Relaxed structures: R3m MoS2(0001) on Imma Ca3GeO(110)

8 cells of MoS2(0001) on 2 of Ca3GeO(110), with [1-210] along [001]; the film is strained by +5.0% and +4.5% in the plane and −2.1% along its normal. The learned potential PET-MAD placed the film on the substrate, for up to three pairs of terminations. DFT then relaxed up to 6 Å on each side of the interface, with the rest of the substrate held and the rest of the film rigid, and the same atoms of each slab alone.

The interface (54 Ca, 18 Ge, 32 Mo, 18 O and 64 S atoms), relaxed in r2SCAN+rVV10:
186
Lattice="-3.3475 5.7697 0 -9.9448 -5.7697 0 0 0 61.44" pbc="T T F"
Ca -2.88 3.487 6.9
Ca -8.518 -4.513 7.016
Ge -9.963 -1.896 6.966
Ca -7.123 -1.424 7.177
O -6.804 -3.586 8.203
O -3.251 1.999 8.374
Ca -3.367 -0.02 9.213
Ca -10 -0.093 9.281
Ca -11.312 -3.203 9.471
Ca -8.254 2.61 9.481
Ge -3.311 5.631 9.524
Ge -6.574 0.044 9.671
Ca -4.757 2.848 9.756
Ca -8.107 -2.813 9.863
O -6.659 3.83 10.799
O -9.931 -1.913 10.943
Ca -11.752 -1.048 12.083
Ca -5.073 -1.013 12.093
Ca -1.778 -0.712 12.186
Ca -8.447 -0.686 12.272
Ge -9.962 1.93 12.291
Ge -3.303 1.899 12.315
Ca -9.804 -3.76 12.359
Ca -6.505 2.01 12.359
O -9.941 -5.768 13.596
O -6.642 0.002 13.596
Ca -6.78 -2.005 14.832
Ca -3.481 3.764 14.832
Ge -9.953 -1.929 14.951
Ca -11.488 0.716 14.951
Ca -4.842 0.716 14.951
Ge -6.655 3.841 14.951
Ca -8.163 1.048 15.069
Ca -1.517 1.048 15.069
O -6.627 -3.845 16.306
O -3.328 1.925 16.306
Ca -8.438 -2.967 17.543
Ca -5.139 2.802 17.543
Ge -9.947 -5.761 17.661
Ca -11.759 -2.636 17.661
Ca -5.113 -2.636 17.661
Ge -6.648 0.009 17.661
Ca -9.822 0.086 17.779
Ca -3.175 0.086 17.779
O -9.959 -1.922 19.016
O -3.312 -1.922 19.016
Ca -10.096 -3.929 20.253
Ca -6.797 1.84 20.253
Ca -8.158 -1.208 20.371
Ge -9.971 1.917 20.371
Ge -3.325 1.917 20.371
Ca -4.859 4.562 20.371
Ca -11.48 -0.876 20.49
Ca -4.833 -0.876 20.49
O -9.943 -5.769 21.726
O -6.644 0.001 21.726
Ca -8.455 0.878 22.963
Ca -1.809 0.878 22.963
Ca -8.43 -4.56 23.081
Ge -9.964 -1.915 23.081
Ge -3.318 -1.915 23.081
Ca -5.131 1.21 23.081
Ca -6.492 -1.838 23.2
Ca -3.193 3.931 23.2
O -6.629 -3.846 24.437
O -3.33 1.924 24.437
Ca -10.048 -0.12 25.646
Ge -9.932 -5.745 25.678
Ca -3.536 -0.031 25.701
Ge -6.673 -0.014 25.753
Ca -8.188 2.662 25.762
Ca -1.532 2.616 25.866
Ca -4.853 3.083 25.869
Ca -8.22 -2.909 25.968
O -3.345 -1.901 27.111
O -9.958 -1.93 27.227
Ca -11.861 -0.902 28.223
Ca -5.191 -1.178 28.408
Ge -10.051 1.866 28.408
Ge -3.308 2.082 28.398
Ca -8.382 -0.693 28.48
Ca -1.926 -0.572 28.523
Ca -6.388 1.947 28.519
Ca -9.892 -3.849 29.001
O -6.641 0.011 29.562
O -3.418 5.607 29.646
Ge -6.719 3.767 30.896
Ca -3.695 3.832 30.937
Ca -9.253 2.171 31.25
Ca -5.56 0.397 31.351
S -6.016 4.2 33.238
S -9.236 -1.572 33.393
S -5.921 -1.588 33.41
S -10.926 1.315 33.417
S -7.589 1.309 33.403
S -0.918 1.321 33.387
S -4.167 1.4 33.42
S -2.572 4.227 33.44
Mo -10.861 -2.542 34.909
Mo -7.602 -2.522 34.912
Mo -9.255 0.325 34.909
Mo -2.554 0.301 34.882
Mo -12.576 0.374 34.916
Mo -5.884 0.382 34.882
Mo -7.535 3.275 34.89
Mo -4.344 3.329 34.88
S -9.235 -1.568 36.418
S -5.892 -1.548 36.385
S -10.903 1.324 36.413
S -7.562 1.326 36.382
S -0.947 1.312 36.41
S -4.224 1.363 36.361
S -5.95 4.219 36.439
S -2.624 4.198 36.394
S -9.239 -3.479 39.397
S -10.913 -0.594 39.397
S -7.59 -0.594 39.397
S -4.266 -0.594 39.397
S -9.263 2.291 39.397
S -5.94 2.291 39.397
S -2.617 2.291 39.397
S -4.291 5.176 39.397
Mo -9.25 -1.556 40.911
Mo -5.927 -1.556 40.911
Mo -10.924 1.328 40.911
Mo -7.601 1.328 40.911
Mo -4.278 1.328 40.911
Mo -0.955 1.329 40.911
Mo -5.952 4.213 40.911
Mo -2.629 4.213 40.911
S -9.24 -3.48 42.425
S -10.913 -0.595 42.425
S -7.59 -0.595 42.425
S -4.267 -0.595 42.425
S -9.264 2.29 42.425
S -5.941 2.29 42.425
S -2.618 2.29 42.425
S -4.292 5.175 42.425
S -10.905 -2.517 45.47
S -7.581 -2.517 45.47
S -12.578 0.368 45.47
S -9.255 0.368 45.47
S -5.932 0.368 45.47
S -2.609 0.368 45.47
S -7.606 3.253 45.47
S -4.283 3.253 45.47
Mo -9.242 -3.48 46.985
Mo -10.916 -0.595 46.985
Mo -7.593 -0.595 46.985
Mo -4.27 -0.595 46.985
Mo -9.267 2.29 46.985
Mo -5.944 2.29 46.985
Mo -2.62 2.29 46.985
Mo -4.294 5.175 46.985
S -10.905 -2.518 48.498
S -7.582 -2.518 48.498
S -12.579 0.367 48.498
S -9.256 0.367 48.498
S -5.933 0.367 48.498
S -2.61 0.367 48.498
S -7.607 3.252 48.498
S -4.284 3.252 48.498
S -9.246 -1.553 51.517
S -5.923 -1.553 51.517
S -10.92 1.332 51.517
S -7.597 1.332 51.517
S -4.274 1.332 51.517
S -0.951 1.332 51.517
S -5.948 4.216 51.517
S -2.625 4.216 51.517
Mo -10.904 -2.516 53.031
Mo -7.581 -2.516 53.031
Mo -12.578 0.369 53.031
Mo -9.255 0.369 53.031
Mo -5.932 0.369 53.031
Mo -2.609 0.369 53.031
Mo -7.606 3.254 53.031
Mo -4.283 3.254 53.031
S -9.246 -1.554 54.544
S -5.923 -1.554 54.544
S -10.919 1.331 54.544
S -7.596 1.331 54.544
S -4.273 1.331 54.544
S -0.95 1.331 54.544
S -5.947 4.216 54.544
S -2.624 4.216 54.544

The strained slab of R3m MoS2(0001) alone (32 Mo and 64 S atoms), relaxed in r2SCAN+rVV10:
96
Lattice="-3.3475 5.7697 0 -9.9448 -5.7697 0 0 0 34.56" pbc="T T F"
S -9.284 -1.557 6.69
S -5.961 -1.557 6.69
S -10.957 1.328 6.69
S -7.634 1.328 6.69
S -4.311 1.328 6.69
S -0.988 1.328 6.69
S -5.985 4.213 6.69
S -2.662 4.213 6.69
Mo -10.942 -2.519 8.2
Mo -7.619 -2.519 8.2
Mo -12.616 0.366 8.2
Mo -9.293 0.366 8.2
Mo -5.97 0.366 8.2
Mo -2.647 0.366 8.2
Mo -7.644 3.251 8.2
Mo -4.32 3.251 8.2
S -9.284 -1.557 9.709
S -5.961 -1.557 9.709
S -10.957 1.328 9.709
S -7.634 1.328 9.709
S -4.311 1.328 9.709
S -0.988 1.328 9.709
S -5.985 4.213 9.709
S -2.662 4.213 9.709
S -9.271 -3.476 12.728
S -10.945 -0.591 12.728
S -7.622 -0.591 12.728
S -4.299 -0.591 12.728
S -9.296 2.294 12.728
S -5.972 2.294 12.728
S -2.649 2.294 12.728
S -4.323 5.178 12.728
Mo -9.283 -1.554 14.243
Mo -5.96 -1.554 14.243
Mo -10.956 1.331 14.243
Mo -7.633 1.331 14.243
Mo -4.31 1.331 14.243
Mo -0.987 1.331 14.243
Mo -5.984 4.216 14.243
Mo -2.661 4.216 14.243
S -9.272 -3.477 15.756
S -10.946 -0.592 15.756
S -7.623 -0.592 15.756
S -4.3 -0.592 15.756
S -9.296 2.293 15.756
S -5.973 2.293 15.756
S -2.65 2.293 15.756
S -4.324 5.177 15.756
S -10.937 -2.515 18.802
S -7.614 -2.515 18.802
S -12.611 0.37 18.802
S -9.287 0.37 18.802
S -5.964 0.37 18.802
S -2.641 0.37 18.802
S -7.638 3.255 18.802
S -4.315 3.255 18.802
Mo -9.274 -3.477 20.317
Mo -10.948 -0.592 20.317
Mo -7.625 -0.592 20.317
Mo -4.302 -0.592 20.317
Mo -9.299 2.292 20.317
Mo -5.976 2.292 20.317
Mo -2.653 2.292 20.317
Mo -4.327 5.177 20.317
S -10.938 -2.516 21.83
S -7.614 -2.516 21.83
S -12.611 0.369 21.83
S -9.288 0.369 21.83
S -5.965 0.369 21.83
S -2.642 0.369 21.83
S -7.639 3.254 21.83
S -4.316 3.254 21.83
S -9.279 -1.551 24.849
S -5.956 -1.551 24.849
S -10.953 1.334 24.849
S -7.629 1.334 24.849
S -4.306 1.334 24.849
S -0.983 1.334 24.849
S -5.98 4.219 24.849
S -2.657 4.219 24.849
Mo -10.937 -2.514 26.363
Mo -7.614 -2.514 26.363
Mo -12.611 0.371 26.363
Mo -9.287 0.371 26.363
Mo -5.964 0.371 26.363
Mo -2.641 0.371 26.363
Mo -7.638 3.256 26.363
Mo -4.315 3.256 26.363
S -9.278 -1.552 27.875
S -5.955 -1.552 27.875
S -10.952 1.333 27.875
S -7.629 1.333 27.875
S -4.306 1.333 27.875
S -0.982 1.333 27.875
S -5.979 4.218 27.875
S -2.656 4.218 27.875

The interface (54 Ca, 18 Ge, 32 Mo, 18 O and 64 S atoms), relaxed in r2SCAN+rVV10:
186
Lattice="-3.3475 5.7697 0 -9.9448 -5.7697 0 0 0 60.48" pbc="T T F"
O -3.311 5.613 7.027
Ca -2.651 3.784 7.762
Ca -1.782 0.26 7.932
Ca -8.615 -4.565 7.962
Ca -8.481 0.918 8.043
Ca -5.13 1.256 8.134
Ge -9.687 -1.805 8.203
Ge -6.911 3.677 8.17
Ca -6.562 -1.841 8.309
O -3.294 1.864 9.223
O -6.657 -3.849 9.365
Ca -11.454 -3.15 10.648
Ca -10.179 -0.079 10.637
Ge -6.633 0.027 10.748
Ca -3.532 -0.044 10.682
Ca -4.834 3.106 10.744
Ca -8.189 2.637 10.807
Ge -3.358 5.761 10.789
Ca -8.207 -2.819 10.855
O -9.972 -1.925 12.115
O -3.315 -1.906 12.11
Ca -11.768 -1.043 13.316
Ca -5.122 -1.043 13.316
Ge -6.63 -3.837 13.435
Ca -8.443 -0.712 13.435
Ca -1.797 -0.712 13.435
Ge -3.332 1.933 13.435
Ca -9.804 -3.76 13.553
Ca -6.505 2.01 13.553
O -9.941 -5.768 14.79
O -6.642 0.002 14.79
Ca -6.78 -2.005 16.026
Ca -3.481 3.764 16.026
Ge -9.953 -1.929 16.145
Ca -11.488 0.716 16.145
Ca -4.842 0.716 16.145
Ge -6.655 3.841 16.145
Ca -8.163 1.048 16.264
Ca -1.517 1.048 16.264
O -6.627 -3.845 17.5
O -3.328 1.925 17.5
Ca -8.438 -2.967 18.737
Ca -5.139 2.802 18.737
Ge -9.947 -5.761 18.855
Ca -11.759 -2.636 18.855
Ca -5.113 -2.636 18.855
Ge -6.648 0.009 18.855
Ca -9.822 0.086 18.974
Ca -3.175 0.086 18.974
O -9.959 -1.922 20.21
O -3.312 -1.922 20.21
Ca -10.096 -3.929 21.447
Ca -6.797 1.84 21.447
Ca -8.158 -1.208 21.565
Ge -9.971 1.917 21.565
Ge -3.325 1.917 21.565
Ca -4.859 4.562 21.565
Ca -11.48 -0.876 21.684
Ca -4.833 -0.876 21.684
O -9.943 -5.769 22.921
O -6.644 0.001 22.921
Ca -8.455 0.878 24.157
Ca -1.809 0.878 24.157
Ca -8.43 -4.56 24.276
Ge -9.964 -1.915 24.276
Ge -3.318 -1.915 24.276
Ca -5.131 1.21 24.276
Ca -6.492 -1.838 24.394
Ca -3.193 3.931 24.394
O -6.651 -3.833 25.601
O -3.335 1.951 25.594
Ge -6.67 0.033 26.786
Ca -10.12 -0.035 26.931
Ca -11.486 -3.082 26.975
Ca -3.572 -0.014 26.99
Ca -8.182 2.663 27.004
Ca -4.896 3.074 27.035
Ca -8.198 -2.714 27.068
Ge -0.002 0.006 27.072
O -9.997 -1.928 28.429
O -6.644 3.854 28.435
Ge -10.152 1.806 29.355
Ge -3.196 1.991 29.354
Ca -11.745 -1.099 29.708
Ca -9.816 -3.741 29.847
Ca -1.916 -0.713 29.81
Ca -5.184 -1.492 29.89
Ca -8.508 -0.656 29.888
Ca -6.147 1.896 29.851
O -6.588 -0.052 30.132
S -8.309 -4.786 32.215
S -9.996 -1.892 32.17
S -3.334 -1.916 32.182
S -1.684 0.989 32.205
S -3.367 3.883 32.193
S -6.671 -1.962 32.299
S -8.365 1.006 32.283
S -4.969 0.989 32.284
Mo -9.975 -3.849 33.733
Mo -11.685 -0.922 33.734
Mo -1.656 -0.924 33.726
Mo -3.337 1.965 33.74
Mo -6.665 -3.846 33.793
Mo -8.311 -0.929 33.753
Mo -5.019 -0.938 33.751
Mo -6.667 1.914 33.754
S -10.001 -1.904 35.199
S -3.325 -1.902 35.21
S -1.682 0.982 35.237
S -3.369 3.882 35.24
S -8.344 -4.802 35.261
S -6.664 -1.898 35.277
S -8.321 0.972 35.28
S -4.993 0.982 35.26
S -8.34 -2.861 38.253
S -5.016 -2.861 38.253
S -10.013 0.024 38.253
S -6.69 0.024 38.253
S -3.367 0.024 38.253
S -0.044 0.024 38.253
S -5.041 2.909 38.253
S -1.718 2.909 38.253
Mo -8.329 -4.782 39.767
Mo -10.003 -1.897 39.767
Mo -6.679 -1.897 39.767
Mo -3.357 -1.897 39.767
Mo -8.353 0.988 39.767
Mo -5.03 0.988 39.767
Mo -1.707 0.988 39.767
Mo -3.381 3.873 39.767
S -8.338 -2.861 41.281
S -5.015 -2.861 41.281
S -10.012 0.024 41.281
S -6.689 0.024 41.281
S -3.366 0.024 41.281
S -0.043 0.024 41.281
S -5.04 2.909 41.281
S -1.717 2.909 41.281
S -9.997 -3.823 44.326
S -6.674 -3.823 44.326
S -11.671 -0.938 44.326
S -8.348 -0.938 44.326
S -5.025 -0.938 44.326
S -1.702 -0.938 44.326
S -6.698 1.947 44.326
S -3.375 1.947 44.326
Mo -8.337 -2.859 45.841
Mo -5.014 -2.859 45.841
Mo -10.011 0.026 45.841
Mo -6.688 0.026 45.841
Mo -3.365 0.026 45.841
Mo -0.041 0.026 45.841
Mo -5.038 2.911 45.841
Mo -1.715 2.911 45.841
S -9.996 -3.822 47.354
S -6.673 -3.822 47.354
S -11.669 -0.938 47.354
S -8.346 -0.938 47.354
S -5.023 -0.938 47.354
S -1.7 -0.938 47.354
S -6.697 1.947 47.354
S -3.374 1.947 47.354
S -8.334 -4.784 50.373
S -10.007 -1.899 50.373
S -6.684 -1.899 50.373
S -3.361 -1.899 50.373
S -8.358 0.986 50.373
S -5.035 0.986 50.373
S -1.712 0.986 50.373
S -3.386 3.871 50.373
Mo -9.998 -3.822 51.887
Mo -6.675 -3.822 51.887
Mo -11.672 -0.937 51.887
Mo -8.349 -0.937 51.887
Mo -5.026 -0.937 51.887
Mo -1.702 -0.937 51.887
Mo -6.699 1.947 51.887
Mo -3.376 1.947 51.887
S -8.333 -4.785 53.4
S -10.007 -1.9 53.4
S -6.684 -1.9 53.4
S -3.361 -1.9 53.4
S -8.358 0.985 53.4
S -5.035 0.985 53.4
S -1.711 0.985 53.4
S -3.385 3.87 53.4
